Relaxed structures from a DFT study of these cases:
- a single Mo adatom on bare β-Mo2N(001)
- a 2-atom Mo cluster on bare β-Mo2N(001)
- a 3-atom Mo cluster on bare β-Mo2N(001)
- a 4-atom Mo cluster on bare β-Mo2N(001)
- a 5-atom Mo cluster on bare β-Mo2N(001)
- a 6-atom Mo cluster on bare β-Mo2N(001)

They can include metastable forms and reference structures, such as a clean host or a free molecule. Learned potentials proposed many of the starting structures, and made any amorphous part.

A slab (Mo68N32, net moment 0.1 μB), relaxed in r2SCAN+rVV10 with the first 48 atoms held:
100
Lattice="12.0144 0 0 0 12.0144 0 0 0 24.9" pbc="T T F"
Mo 3.004 0 2
Mo 9.011 0 2
Mo 0 3.004 2
Mo 6.007 3.004 2
Mo 3.004 6.007 2
Mo 9.011 6.007 2
Mo 0 9.011 2
Mo 6.007 9.011 2
N 4.505 1.502 2.11
N 10.513 1.502 2.11
N 1.502 4.505 2.11
N 7.509 4.505 2.11
N 4.505 7.509 2.11
N 10.513 7.509 2.11
N 1.502 10.513 2.11
N 7.509 10.513 2.11
Mo 0 0 2.221
Mo 6.007 0 2.221
Mo 3.004 3.004 2.221
Mo 9.011 3.004 2.221
Mo 0 6.007 2.221
Mo 6.007 6.007 2.221
Mo 3.004 9.011 2.221
Mo 9.011 9.011 2.221
Mo 1.502 1.502 3.975
Mo 7.509 1.502 3.975
Mo 4.505 4.505 3.975
Mo 10.513 4.505 3.975
Mo 1.502 7.509 3.975
Mo 7.509 7.509 3.975
Mo 4.505 10.513 3.975
Mo 10.513 10.513 3.975
N 3.004 0 4.085
N 9.011 0 4.085
N 0 3.004 4.085
N 6.007 3.004 4.085
N 3.004 6.007 4.085
N 9.011 6.007 4.085
N 0 9.011 4.085
N 6.007 9.011 4.085
Mo 4.505 1.502 4.196
Mo 10.513 1.502 4.196
Mo 1.502 4.505 4.196
Mo 7.509 4.505 4.196
Mo 4.505 7.509 4.196
Mo 10.513 7.509 4.196
Mo 1.502 10.513 4.196
Mo 7.509 10.513 4.196
Mo 3.043 2.963 6.021
Mo 11.974 6.047 6.021
N 1.504 1.496 6.066
N 7.516 1.496 6.07
N 4.509 4.5 6.067
N 10.507 4.508 6.065
N 1.497 7.512 6.067
N 7.499 7.511 6.07
N 4.508 10.503 6.07
N 10.507 10.52 6.07
Mo 9.007 3.024 6.178
Mo 6.01 5.987 6.178
Mo 2.984 9.013 6.178
Mo 8.993 9.03 6.16
Mo 0.02 12.011 6.178
Mo 6.026 11.996 6.16
Mo 11.908 2.897 6.259
Mo 6.012 2.996 6.293
Mo 9.006 6.013 6.292
Mo 3.11 6.113 6.262
Mo 6.043 9.047 6.303
Mo 12.007 9.015 6.293
Mo 3.01 12.009 6.293
Mo 8.976 11.98 6.304
Mo 1.499 4.503 7.896
Mo 4.514 1.493 7.97
Mo 10.523 1.513 8.027
Mo 7.509 4.504 7.984
Mo 4.497 7.501 8.026
Mo 10.504 7.517 7.97
Mo 1.501 10.513 7.984
Mo 7.509 10.512 7.981
Mo 1.378 1.478 8.111
Mo 7.457 1.513 8.052
N 3.063 2.944 8.134
Mo 10.489 4.382 8.111
Mo 4.533 4.633 8.111
N 11.954 6.066 8.134
Mo 1.629 7.537 8.111
Mo 7.564 7.498 8.052
Mo 10.524 10.46 8.052
Mo 4.495 10.567 8.052
N 8.937 2.966 8.364
N 6.083 6.046 8.365
N 8.989 9.033 8.366
N 3.043 9.087 8.365
N 11.977 11.941 8.364
N 6.03 11.993 8.366
Mo 0.181 3.185 9.845
Mo 2.832 5.836 9.838
Mo 2.545 3.469 10.112
Mo 0.466 5.548 10.112

A slab (Mo68N32, net moment 0.8 μB), relaxed in RPBE with the first 48 atoms held:
100
Lattice="12.0144 0 0 0 12.0144 0 0 0 24.9" pbc="T T F"
Mo 3.004 0 2
Mo 9.011 0 2
Mo 0 3.004 2
Mo 6.007 3.004 2
Mo 3.004 6.007 2
Mo 9.011 6.007 2
Mo 0 9.011 2
Mo 6.007 9.011 2
N 4.505 1.502 2.11
N 10.513 1.502 2.11
N 1.502 4.505 2.11
N 7.509 4.505 2.11
N 4.505 7.509 2.11
N 10.513 7.509 2.11
N 1.502 10.513 2.11
N 7.509 10.513 2.11
Mo 0 0 2.221
Mo 6.007 0 2.221
Mo 3.004 3.004 2.221
Mo 9.011 3.004 2.221
Mo 0 6.007 2.221
Mo 6.007 6.007 2.221
Mo 3.004 9.011 2.221
Mo 9.011 9.011 2.221
Mo 1.502 1.502 3.975
Mo 7.509 1.502 3.975
Mo 4.505 4.505 3.975
Mo 10.513 4.505 3.975
Mo 1.502 7.509 3.975
Mo 7.509 7.509 3.975
Mo 4.505 10.513 3.975
Mo 10.513 10.513 3.975
N 3.004 0 4.085
N 9.011 0 4.085
N 0 3.004 4.085
N 6.007 3.004 4.085
N 3.004 6.007 4.085
N 9.011 6.007 4.085
N 0 9.011 4.085
N 6.007 9.011 4.085
Mo 4.505 1.502 4.196
Mo 10.513 1.502 4.196
Mo 1.502 4.505 4.196
Mo 7.509 4.505 4.196
Mo 4.505 7.509 4.196
Mo 10.513 7.509 4.196
Mo 1.502 10.513 4.196
Mo 7.509 10.513 4.196
N 1.506 1.498 6.109
N 7.517 1.502 6.125
Mo 3.029 2.978 6.137
N 4.51 4.502 6.108
N 10.509 4.509 6.108
Mo 11.99 6.032 6.134
N 1.499 7.513 6.108
N 7.501 7.508 6.125
N 4.505 10.505 6.125
N 10.513 10.521 6.126
Mo 8.999 9.023 6.238
Mo 6.02 12.002 6.238
Mo 0.025 0.005 6.259
Mo 11.938 2.928 6.302
Mo 9.016 3.028 6.259
Mo 6.002 5.982 6.259
Mo 3.079 6.083 6.302
Mo 2.979 9.006 6.259
Mo 6.012 2.996 6.351
Mo 9.007 6.015 6.351
Mo 6.029 9.032 6.351
Mo 12.007 9.015 6.351
Mo 3.011 12.01 6.351
Mo 8.989 11.993 6.351
Mo 1.505 4.503 8.049
Mo 4.523 1.484 8.067
Mo 7.471 1.5 8.131
Mo 10.523 1.512 8.099
Mo 7.509 4.505 8.079
Mo 4.497 7.5 8.098
Mo 7.547 7.511 8.131
Mo 10.495 7.527 8.067
Mo 1.502 10.513 8.079
Mo 7.509 10.512 8.071
Mo 10.51 10.476 8.131
Mo 4.507 10.55 8.131
Mo 1.391 1.5 8.187
Mo 10.51 4.395 8.186
Mo 4.507 4.617 8.186
Mo 1.613 7.511 8.186
N 3.065 2.942 8.301
N 11.955 6.067 8.291
N 8.945 2.966 8.476
N 6.072 6.044 8.476
N 8.987 9.035 8.488
N 3.041 9.075 8.475
N 11.977 11.949 8.476
N 6.031 11.99 8.487
Mo 0.146 3.154 10.043
Mo 2.854 5.861 10.041
Mo 2.514 3.492 10.295
Mo 0.481 5.527 10.284

A slab (Mo68N32, net moment 0.6 μB), relaxed in r2SCAN+rVV10 with the first 48 atoms held:
100
Lattice="12.0144 0 0 0 12.0144 0 0 0 24.9" pbc="T T F"
Mo 3.004 0 2
Mo 9.011 0 2
Mo 0 3.004 2
Mo 6.007 3.004 2
Mo 3.004 6.007 2
Mo 9.011 6.007 2
Mo 0 9.011 2
Mo 6.007 9.011 2
N 4.505 1.502 2.11
N 10.513 1.502 2.11
N 1.502 4.505 2.11
N 7.509 4.505 2.11
N 4.505 7.509 2.11
N 10.513 7.509 2.11
N 1.502 10.513 2.11
N 7.509 10.513 2.11
Mo 0 0 2.221
Mo 6.007 0 2.221
Mo 3.004 3.004 2.221
Mo 9.011 3.004 2.221
Mo 0 6.007 2.221
Mo 6.007 6.007 2.221
Mo 3.004 9.011 2.221
Mo 9.011 9.011 2.221
Mo 1.502 1.502 3.975
Mo 7.509 1.502 3.975
Mo 4.505 4.505 3.975
Mo 10.513 4.505 3.975
Mo 1.502 7.509 3.975
Mo 7.509 7.509 3.975
Mo 4.505 10.513 3.975
Mo 10.513 10.513 3.975
N 3.004 0 4.085
N 9.011 0 4.085
N 0 3.004 4.085
N 6.007 3.004 4.085
N 3.004 6.007 4.085
N 9.011 6.007 4.085
N 0 9.011 4.085
N 6.007 9.011 4.085
Mo 4.505 1.502 4.196
Mo 10.513 1.502 4.196
Mo 1.502 4.505 4.196
Mo 7.509 4.505 4.196
Mo 4.505 7.509 4.196
Mo 10.513 7.509 4.196
Mo 1.502 10.513 4.196
Mo 7.509 10.513 4.196
Mo 5.968 6.046 5.898
N 1.512 1.492 6.07
N 7.506 1.495 6.077
Mo 9.07 2.943 6.109
N 4.506 4.507 6.084
N 10.516 4.503 6.077
N 1.495 7.51 6.061
N 7.504 7.506 6.087
Mo 2.977 9.036 6.145
N 4.501 10.515 6.061
N 10.518 10.498 6.071
Mo 3.005 3.01 6.18
Mo 12.011 5.99 6.185
Mo 9.006 9.005 6.185
Mo 0.03 11.984 6.157
Mo 6.026 12.012 6.182
Mo 5.908 2.91 6.273
Mo 0.012 2.992 6.291
Mo 2.973 5.981 6.289
Mo 9.1 6.102 6.27
Mo 0.027 9.02 6.308
Mo 6.035 9.038 6.293
Mo 2.993 11.985 6.308
Mo 9.023 11.999 6.291
N 5.964 6.055 7.935
Mo 4.486 7.531 7.949
Mo 10.555 1.46 7.95
Mo 1.472 4.497 7.981
Mo 7.465 4.549 7.967
Mo 10.479 7.448 8.044
Mo 1.55 7.48 8.046
Mo 1.515 10.501 7.975
Mo 4.536 10.467 8.047
Mo 7.517 10.537 7.982
Mo 1.479 1.49 8.053
Mo 4.573 1.54 8.057
Mo 7.478 1.548 8.1
Mo 4.425 4.361 8.137
Mo 10.464 4.546 8.101
Mo 7.658 7.577 8.14
Mo 10.523 10.537 8.054
N 9.141 2.875 8.218
N 2.983 9.032 8.346
N 6.01 11.974 8.347
N 2.917 2.95 8.376
N 0.037 6.011 8.351
N 9.067 9.092 8.381
N 0.045 11.969 8.377
Mo 6.325 3.443 9.874
Mo 8.503 5.612 9.922
Mo 6.033 5.965 10.05
Mo 7.071 4.809 11.764

A slab (Mo68N32), relaxed in RPBE with the first 48 atoms held:
100
Lattice="12.0144 0 0 0 12.0144 0 0 0 24.9" pbc="T T F"
Mo 3.004 0 2
Mo 9.011 0 2
Mo 0 3.004 2
Mo 6.007 3.004 2
Mo 3.004 6.007 2
Mo 9.011 6.007 2
Mo 0 9.011 2
Mo 6.007 9.011 2
N 4.505 1.502 2.11
N 10.513 1.502 2.11
N 1.502 4.505 2.11
N 7.509 4.505 2.11
N 4.505 7.509 2.11
N 10.513 7.509 2.11
N 1.502 10.513 2.11
N 7.509 10.513 2.11
Mo 0 0 2.221
Mo 6.007 0 2.221
Mo 3.004 3.004 2.221
Mo 9.011 3.004 2.221
Mo 0 6.007 2.221
Mo 6.007 6.007 2.221
Mo 3.004 9.011 2.221
Mo 9.011 9.011 2.221
Mo 1.502 1.502 3.975
Mo 7.509 1.502 3.975
Mo 4.505 4.505 3.975
Mo 10.513 4.505 3.975
Mo 1.502 7.509 3.975
Mo 7.509 7.509 3.975
Mo 4.505 10.513 3.975
Mo 10.513 10.513 3.975
N 3.004 0 4.085
N 9.011 0 4.085
N 0 3.004 4.085
N 6.007 3.004 4.085
N 3.004 6.007 4.085
N 9.011 6.007 4.085
N 0 9.011 4.085
N 6.007 9.011 4.085
Mo 4.505 1.502 4.196
Mo 10.513 1.502 4.196
Mo 1.502 4.505 4.196
Mo 7.509 4.505 4.196
Mo 4.505 7.509 4.196
Mo 10.513 7.509 4.196
Mo 1.502 10.513 4.196
Mo 7.509 10.513 4.196
Mo 5.976 6.038 5.987
N 1.514 1.495 6.124
N 7.512 1.495 6.128
N 4.506 4.505 6.131
N 10.52 4.503 6.128
N 1.499 7.505 6.115
N 7.51 7.509 6.131
N 4.509 10.516 6.116
N 10.519 10.501 6.124
Mo 9.056 2.958 6.195
Mo 2.992 9.023 6.22
Mo 0.025 11.99 6.229
Mo 6.028 0.003 6.264
Mo 5.932 2.928 6.317
Mo 0.013 2.991 6.347
Mo 3.011 3.01 6.261
Mo 2.984 5.986 6.345
Mo 12.012 5.987 6.264
Mo 9.086 6.082 6.317
Mo 6.028 9.03 6.345
Mo 9.004 9.004 6.261
Mo 9.023 12.002 6.347
Mo 0.022 9.014 6.357
Mo 3 11.993 6.357
Mo 10.554 1.46 8.047
Mo 4.481 7.533 8.042
Mo 1.487 1.484 8.131
Mo 4.563 1.537 8.131
Mo 1.482 4.496 8.077
Mo 7.474 4.54 8.105
N 5.962 6.052 8.05
Mo 1.54 7.491 8.123
Mo 10.478 7.451 8.132
Mo 1.514 10.5 8.066
Mo 4.524 10.473 8.124
Mo 7.518 10.533 8.077
Mo 10.531 10.527 8.131
Mo 7.468 1.534 8.178
Mo 4.454 4.365 8.218
Mo 10.479 4.546 8.178
Mo 7.648 7.561 8.218
N 9.132 2.881 8.332
N 2.929 2.951 8.489
N 0.041 6.012 8.467
N 2.984 9.031 8.47
N 9.063 9.085 8.488
N 0.046 11.969 8.494
N 6.002 11.973 8.466
Mo 6.366 3.476 10.064
Mo 8.543 5.654 10.059
Mo 6.029 5.984 10.213
Mo 7.108 4.916 11.952

A slab (Mo69N32), relaxed in PBEsol with the first 48 atoms held:
101
Lattice="12.0144 0 0 0 12.0144 0 0 0 24.9" pbc="T T F"
Mo 3.004 0 2
Mo 9.011 0 2
Mo 0 3.004 2
Mo 6.007 3.004 2
Mo 3.004 6.007 2
Mo 9.011 6.007 2
Mo 0 9.011 2
Mo 6.007 9.011 2
N 4.505 1.502 2.11
N 10.513 1.502 2.11
N 1.502 4.505 2.11
N 7.509 4.505 2.11
N 4.505 7.509 2.11
N 10.513 7.509 2.11
N 1.502 10.513 2.11
N 7.509 10.513 2.11
Mo 0 0 2.221
Mo 6.007 0 2.221
Mo 3.004 3.004 2.221
Mo 9.011 3.004 2.221
Mo 0 6.007 2.221
Mo 6.007 6.007 2.221
Mo 3.004 9.011 2.221
Mo 9.011 9.011 2.221
Mo 1.502 1.502 3.975
Mo 7.509 1.502 3.975
Mo 4.505 4.505 3.975
Mo 10.513 4.505 3.975
Mo 1.502 7.509 3.975
Mo 7.509 7.509 3.975
Mo 4.505 10.513 3.975
Mo 10.513 10.513 3.975
N 3.004 0 4.085
N 9.011 0 4.085
N 0 3.004 4.085
N 6.007 3.004 4.085
N 3.004 6.007 4.085
N 9.011 6.007 4.085
N 0 9.011 4.085
N 6.007 9.011 4.085
Mo 4.505 1.502 4.196
Mo 10.513 1.502 4.196
Mo 1.502 4.505 4.196
Mo 7.509 4.505 4.196
Mo 4.505 7.509 4.196
Mo 10.513 7.509 4.196
Mo 1.502 10.513 4.196
Mo 7.509 10.513 4.196
N 1.498 1.507 6.044
N 4.508 4.497 6.027
Mo 2.962 9.039 6.008
Mo 11.995 0.015 6.146
N 7.516 1.499 6.059
Mo 3.063 2.967 6.101
N 10.522 4.503 6.063
Mo 0.024 5.976 6.116
Mo 6.035 5.964 6.059
N 1.484 7.501 6.059
N 7.5 7.508 6.056
N 4.499 10.513 6.052
N 10.496 10.522 6.054
Mo 9.045 3 6.165
Mo 2.928 5.94 6.228
Mo 8.978 9.035 6.16
Mo 12.008 9.026 6.25
Mo 6.089 9.104 6.226
Mo 5.994 12.011 6.163
Mo 3.008 0.008 6.254
Mo 9.026 0.025 6.271
Mo 6.015 2.99 6.253
Mo 11.967 2.954 6.253
Mo 8.989 5.99 6.252
Mo 4.502 7.516 7.883
Mo 10.435 7.574 7.932
Mo 1.467 10.505 7.939
Mo 1.495 1.454 8.013
Mo 4.495 1.487 7.958
Mo 7.494 1.534 8.027
Mo 10.512 1.503 7.963
Mo 4.423 4.486 8.05
Mo 7.546 4.492 7.959
Mo 7.478 10.52 7.994
Mo 10.545 10.51 8.023
Mo 1.541 4.419 8.098
Mo 10.44 4.453 8.058
Mo 1.502 7.496 8.127
Mo 7.545 7.611 8.078
N 2.966 9.082 8.133
Mo 4.593 10.552 8.078
N 6.078 5.928 8.178
N 11.795 6.112 8.188
N 11.995 0.014 8.313
N 6.029 0.068 8.333
N 2.999 2.912 8.284
N 9.015 9.108 8.339
N 9.002 2.949 8.362
Mo 3.104 6.144 9.741
Mo 5.831 8.87 9.842
Mo 0.647 5.678 9.916
Mo 5.605 6.561 10.069
Mo 3.476 8.549 10.072

A slab (Mo69N32), relaxed in PBEsol with the first 48 atoms held:
101
Lattice="12.0144 0 0 0 12.0144 0 0 0 24.9" pbc="T T F"
Mo 3.004 0 2
Mo 9.011 0 2
Mo 0 3.004 2
Mo 6.007 3.004 2
Mo 3.004 6.007 2
Mo 9.011 6.007 2
Mo 0 9.011 2
Mo 6.007 9.011 2
N 4.505 1.502 2.11
N 10.513 1.502 2.11
N 1.502 4.505 2.11
N 7.509 4.505 2.11
N 4.505 7.509 2.11
N 10.513 7.509 2.11
N 1.502 10.513 2.11
N 7.509 10.513 2.11
Mo 0 0 2.221
Mo 6.007 0 2.221
Mo 3.004 3.004 2.221
Mo 9.011 3.004 2.221
Mo 0 6.007 2.221
Mo 6.007 6.007 2.221
Mo 3.004 9.011 2.221
Mo 9.011 9.011 2.221
Mo 1.502 1.502 3.975
Mo 7.509 1.502 3.975
Mo 4.505 4.505 3.975
Mo 10.513 4.505 3.975
Mo 1.502 7.509 3.975
Mo 7.509 7.509 3.975
Mo 4.505 10.513 3.975
Mo 10.513 10.513 3.975
N 3.004 0 4.085
N 9.011 0 4.085
N 0 3.004 4.085
N 6.007 3.004 4.085
N 3.004 6.007 4.085
N 9.011 6.007 4.085
N 0 9.011 4.085
N 6.007 9.011 4.085
Mo 4.505 1.502 4.196
Mo 10.513 1.502 4.196
Mo 1.502 4.505 4.196
Mo 7.509 4.505 4.196
Mo 4.505 7.509 4.196
Mo 10.513 7.509 4.196
Mo 1.502 10.513 4.196
Mo 7.509 10.513 4.196
Mo 8.97 3.044 6.025
Mo 0.041 11.974 6.026
N 1.507 1.505 6.056
N 7.504 1.498 6.056
N 4.5 4.511 6.052
N 10.516 4.51 6.056
Mo 5.987 6.027 6.144
N 1.507 7.504 6.052
N 7.504 7.514 6.052
Mo 3.024 8.991 6.144
N 4.51 10.507 6.052
N 10.509 10.508 6.056
Mo 6 0.009 6.155
Mo 3.01 2.994 6.155
Mo 0.093 3.097 6.239
Mo 12.006 6.014 6.155
Mo 9.02 9.004 6.155
Mo 8.918 11.921 6.239
Mo 3.011 0.002 6.255
Mo 5.999 3.001 6.255
Mo 3.033 6.037 6.271
Mo 9.013 6.015 6.255
Mo 5.978 8.981 6.271
Mo 12.013 9.004 6.255
Mo 4.505 1.502 7.962
Mo 10.513 1.502 7.957
Mo 1.484 4.488 8.024
Mo 4.552 4.496 8.025
Mo 7.484 4.531 7.961
Mo 4.505 7.509 7.964
Mo 7.519 7.462 8.025
Mo 10.512 7.509 7.961
Mo 1.492 7.556 8.025
Mo 1.527 10.487 7.962
Mo 4.459 10.522 8.025
Mo 7.527 10.53 8.024
Mo 7.46 1.396 8.089
Mo 1.549 1.608 8.089
N 8.953 3.061 8.068
Mo 10.619 4.554 8.089
Mo 10.407 10.465 8.088
N 0.058 11.956 8.07
N 3.073 3.039 8.313
N 5.984 6.03 8.322
N 0.036 6.077 8.313
N 8.976 8.941 8.312
N 3.027 8.988 8.322
N 5.938 11.979 8.313
Mo 9.213 0.203 9.772
Mo 11.809 2.799 9.775
Mo 11.741 0.274 10.074
Mo 9.283 2.733 10.072
Mo 10.504 1.497 11.675

A slab (Mo69N32), relaxed in PBEsol with the first 48 atoms held:
101
Lattice="12.0144 0 0 0 12.0144 0 0 0 24.9" pbc="T T F"
Mo 3.004 0 2
Mo 9.011 0 2
Mo 0 3.004 2
Mo 6.007 3.004 2
Mo 3.004 6.007 2
Mo 9.011 6.007 2
Mo 0 9.011 2
Mo 6.007 9.011 2
N 4.505 1.502 2.11
N 10.513 1.502 2.11
N 1.502 4.505 2.11
N 7.509 4.505 2.11
N 4.505 7.509 2.11
N 10.513 7.509 2.11
N 1.502 10.513 2.11
N 7.509 10.513 2.11
Mo 0 0 2.221
Mo 6.007 0 2.221
Mo 3.004 3.004 2.221
Mo 9.011 3.004 2.221
Mo 0 6.007 2.221
Mo 6.007 6.007 2.221
Mo 3.004 9.011 2.221
Mo 9.011 9.011 2.221
Mo 1.502 1.502 3.975
Mo 7.509 1.502 3.975
Mo 4.505 4.505 3.975
Mo 10.513 4.505 3.975
Mo 1.502 7.509 3.975
Mo 7.509 7.509 3.975
Mo 4.505 10.513 3.975
Mo 10.513 10.513 3.975
N 3.004 0 4.085
N 9.011 0 4.085
N 0 3.004 4.085
N 6.007 3.004 4.085
N 3.004 6.007 4.085
N 9.011 6.007 4.085
N 0 9.011 4.085
N 6.007 9.011 4.085
Mo 4.505 1.502 4.196
Mo 10.513 1.502 4.196
Mo 1.502 4.505 4.196
Mo 7.509 4.505 4.196
Mo 4.505 7.509 4.196
Mo 10.513 7.509 4.196
Mo 1.502 10.513 4.196
Mo 7.509 10.513 4.196
N 7.509 1.502 6.001
Mo 6.008 0.001 6.065
N 1.502 1.502 6.051
Mo 2.98 3.045 6.142
Mo 9.01 3.003 6.064
N 4.491 4.52 6.06
N 10.513 4.505 6.064
Mo 5.966 6.031 6.142
N 1.502 7.509 6.061
N 7.509 7.509 6.051
Mo 9.052 8.987 6.142
N 4.506 10.513 6.064
N 10.527 10.498 6.06
Mo 0.024 11.974 6.143
Mo 5.987 3.022 6.24
Mo 12.006 5.999 6.17
Mo 3.012 9.019 6.17
Mo 9.03 11.995 6.24
Mo 0.035 3.042 6.254
Mo 2.992 6.018 6.271
Mo 9.05 6.042 6.254
Mo 0.011 8.999 6.271
Mo 5.968 8.976 6.254
Mo 2.969 11.975 6.254
Mo 1.502 1.501 8.024
Mo 4.513 1.543 8.027
Mo 7.509 1.502 8.049
Mo 10.506 1.463 8.027
Mo 1.493 4.503 7.965
Mo 7.469 4.498 8.026
Mo 1.502 7.509 8.034
Mo 4.508 7.519 7.965
Mo 7.509 7.508 8.024
Mo 10.51 7.5 7.965
Mo 1.512 10.515 7.965
Mo 7.548 10.52 8.027
N 9.076 3.068 8.124
Mo 4.556 4.455 8.062
Mo 10.595 4.588 8.062
Mo 4.423 10.43 8.061
Mo 10.463 10.563 8.062
N 5.943 11.95 8.126
N 2.949 3.034 8.286
N 5.977 6.062 8.286
N 9.041 8.955 8.286
N 0.055 11.984 8.286
N 0.038 6.046 8.366
N 2.965 8.972 8.366
Mo 8.827 0.184 9.772
Mo 6.195 2.817 9.777
Mo 6.279 0.277 10.137
Mo 8.734 2.733 10.135
Mo 7.524 1.489 11.714

A slab (Mo69N32), relaxed in PBEsol with the first 48 atoms held:
101
Lattice="12.0144 0 0 0 12.0144 0 0 0 24.9" pbc="T T F"
Mo 3.004 0 2
Mo 9.011 0 2
Mo 0 3.004 2
Mo 6.007 3.004 2
Mo 3.004 6.007 2
Mo 9.011 6.007 2
Mo 0 9.011 2
Mo 6.007 9.011 2
N 4.505 1.502 2.11
N 10.513 1.502 2.11
N 1.502 4.505 2.11
N 7.509 4.505 2.11
N 4.505 7.509 2.11
N 10.513 7.509 2.11
N 1.502 10.513 2.11
N 7.509 10.513 2.11
Mo 0 0 2.221
Mo 6.007 0 2.221
Mo 3.004 3.004 2.221
Mo 9.011 3.004 2.221
Mo 0 6.007 2.221
Mo 6.007 6.007 2.221
Mo 3.004 9.011 2.221
Mo 9.011 9.011 2.221
Mo 1.502 1.502 3.975
Mo 7.509 1.502 3.975
Mo 4.505 4.505 3.975
Mo 10.513 4.505 3.975
Mo 1.502 7.509 3.975
Mo 7.509 7.509 3.975
Mo 4.505 10.513 3.975
Mo 10.513 10.513 3.975
N 3.004 0 4.085
N 9.011 0 4.085
N 0 3.004 4.085
N 6.007 3.004 4.085
N 3.004 6.007 4.085
N 9.011 6.007 4.085
N 0 9.011 4.085
N 6.007 9.011 4.085
Mo 4.505 1.502 4.196
Mo 10.513 1.502 4.196
Mo 1.502 4.505 4.196
Mo 7.509 4.505 4.196
Mo 4.505 7.509 4.196
Mo 10.513 7.509 4.196
Mo 1.502 10.513 4.196
Mo 7.509 10.513 4.196
Mo 5.982 6.03 5.902
N 1.501 1.497 6.045
N 7.521 1.496 6.049
N 7.511 7.524 6.044
N 4.505 10.514 6.047
N 10.515 10.511 6.05
Mo 2.989 2.999 6.122
Mo 9.062 2.957 6.089
N 4.511 4.503 6.064
N 10.524 4.512 6.056
N 1.498 7.515 6.062
Mo 2.952 9.041 6.096
Mo 0.011 12.001 6.131
Mo 5.932 2.91 6.239
Mo 0.013 6.008 6.179
Mo 2.978 5.986 6.226
Mo 9.122 6.108 6.211
Mo 9.004 9.015 6.17
Mo 6.085 9.094 6.224
Mo 6.042 12.009 6.167
Mo 11.995 2.981 6.254
Mo 0.026 9.042 6.266
Mo 2.972 11.978 6.257
Mo 9.02 12.009 6.268
Mo 7.554 4.533 7.857
N 6.082 6.091 7.941
Mo 1.437 1.488 8.013
Mo 4.502 1.473 7.999
Mo 10.546 1.494 7.953
Mo 1.5 4.54 8.034
Mo 10.505 7.482 8.014
Mo 1.5 10.515 7.957
Mo 4.514 10.505 8.014
Mo 7.499 10.495 7.972
Mo 10.524 10.531 8.015
Mo 7.409 1.51 8.074
Mo 4.283 4.389 8.113
Mo 10.464 4.599 8.094
Mo 1.608 7.448 8.073
Mo 4.461 7.438 8.113
Mo 7.648 7.54 8.073
N 9.082 2.929 8.237
N 2.979 9.086 8.241
N 2.905 2.889 8.277
N 0.013 6.037 8.315
N 9.066 9.091 8.341
N 0.001 11.991 8.324
N 6.002 11.95 8.328
Mo 6.037 3.171 9.662
Mo 3.417 6.117 9.731
Mo 8.75 5.869 9.817
Mo 6.148 5.587 9.893
Mo 8.393 3.575 10.12

A slab (Mo69N32), relaxed in PBEsol with the first 48 atoms held:
101
Lattice="12.0144 0 0 0 12.0144 0 0 0 24.9" pbc="T T F"
Mo 3.004 0 2
Mo 9.011 0 2
Mo 0 3.004 2
Mo 6.007 3.004 2
Mo 3.004 6.007 2
Mo 9.011 6.007 2
Mo 0 9.011 2
Mo 6.007 9.011 2
N 4.505 1.502 2.11
N 10.513 1.502 2.11
N 1.502 4.505 2.11
N 7.509 4.505 2.11
N 4.505 7.509 2.11
N 10.513 7.509 2.11
N 1.502 10.513 2.11
N 7.509 10.513 2.11
Mo 0 0 2.221
Mo 6.007 0 2.221
Mo 3.004 3.004 2.221
Mo 9.011 3.004 2.221
Mo 0 6.007 2.221
Mo 6.007 6.007 2.221
Mo 3.004 9.011 2.221
Mo 9.011 9.011 2.221
Mo 1.502 1.502 3.975
Mo 7.509 1.502 3.975
Mo 4.505 4.505 3.975
Mo 10.513 4.505 3.975
Mo 1.502 7.509 3.975
Mo 7.509 7.509 3.975
Mo 4.505 10.513 3.975
Mo 10.513 10.513 3.975
N 3.004 0 4.085
N 9.011 0 4.085
N 0 3.004 4.085
N 6.007 3.004 4.085
N 3.004 6.007 4.085
N 9.011 6.007 4.085
N 0 9.011 4.085
N 6.007 9.011 4.085
Mo 4.505 1.502 4.196
Mo 10.513 1.502 4.196
Mo 1.502 4.505 4.196
Mo 7.509 4.505 4.196
Mo 4.505 7.509 4.196
Mo 10.513 7.509 4.196
Mo 1.502 10.513 4.196
Mo 7.509 10.513 4.196
Mo 0.035 5.97 6.017
Mo 8.973 9.046 6.017
Mo 5.991 0.017 6.137
N 1.506 1.497 6.051
N 7.504 1.506 6.051
Mo 3.02 2.987 6.137
N 4.51 4.5 6.051
N 10.507 4.5 6.056
N 1.506 7.512 6.056
N 7.503 7.504 6.055
N 4.501 10.517 6.051
N 10.516 10.517 6.056
Mo 12.003 0.007 6.154
Mo 9.022 2.995 6.153
Mo 8.915 5.911 6.241
Mo 5.998 6.018 6.153
Mo 3.011 9 6.154
Mo 0.095 9.106 6.239
Mo 3.033 0.029 6.273
Mo 9.01 0.004 6.257
Mo 0.002 2.997 6.257
Mo 5.978 2.975 6.274
Mo 3.008 6.006 6.257
Mo 6.001 9.013 6.257
Mo 1.493 1.546 8.022
Mo 4.505 1.501 7.957
Mo 7.518 1.456 8.021
Mo 10.512 1.499 7.957
Mo 1.524 4.485 7.953
Mo 4.46 4.515 8.021
Mo 7.521 4.518 8.018
Mo 4.503 7.508 7.957
Mo 10.515 7.512 7.953
Mo 1.487 10.498 8.015
Mo 4.55 10.504 8.022
Mo 7.488 10.535 7.953
Mo 10.409 4.45 8.085
N 0.056 5.947 8.062
Mo 7.453 7.405 8.085
Mo 1.556 7.619 8.085
N 8.951 9.067 8.062
Mo 10.622 10.567 8.085
N 5.984 0.022 8.317
N 0.036 0.071 8.316
N 8.977 2.932 8.312
N 3.026 2.981 8.317
N 5.935 5.973 8.312
N 3.075 9.047 8.316
Mo 9.201 6.198 9.735
Mo 11.806 8.803 9.76
Mo 11.746 6.296 10.073
Mo 9.299 8.742 10.073
Mo 10.448 7.445 11.661
